Relaxed surfaces of TlRhGeSeS3 (R-3)

Miller indices refer to the conventional cell with roughly a = 6.1 Å, c = 34.4 Å. A slab's termination, or an adsorbate's site, needn't be the most stable one. Unless it was free, the lattice is the bulk crystal's, which may come from another functional.

A (0001) slab (2 Ge, 2 Rh, 6 S, 2 Se and 2 Tl atoms), relaxed in r2SCAN:
14
Lattice="6.0033 0 0 -3.0017 5.199 0 0 0 22.9406" pbc="T T F"
Se 0 3.466 7.192
Tl 0 0 7.294
Ge 0 3.466 9.47
S 1.873 0.176 10.068
S 4.914 1.534 10.068
S 2.218 3.489 10.068
Rh 3.002 1.733 11.443
Rh 0 0 11.498
S 4.091 0.199 12.873
S 1.128 1.557 12.873
S 3.786 3.443 12.873
Ge 0 3.466 13.471
Tl 3.002 1.733 15.647
Se 0 3.466 15.749
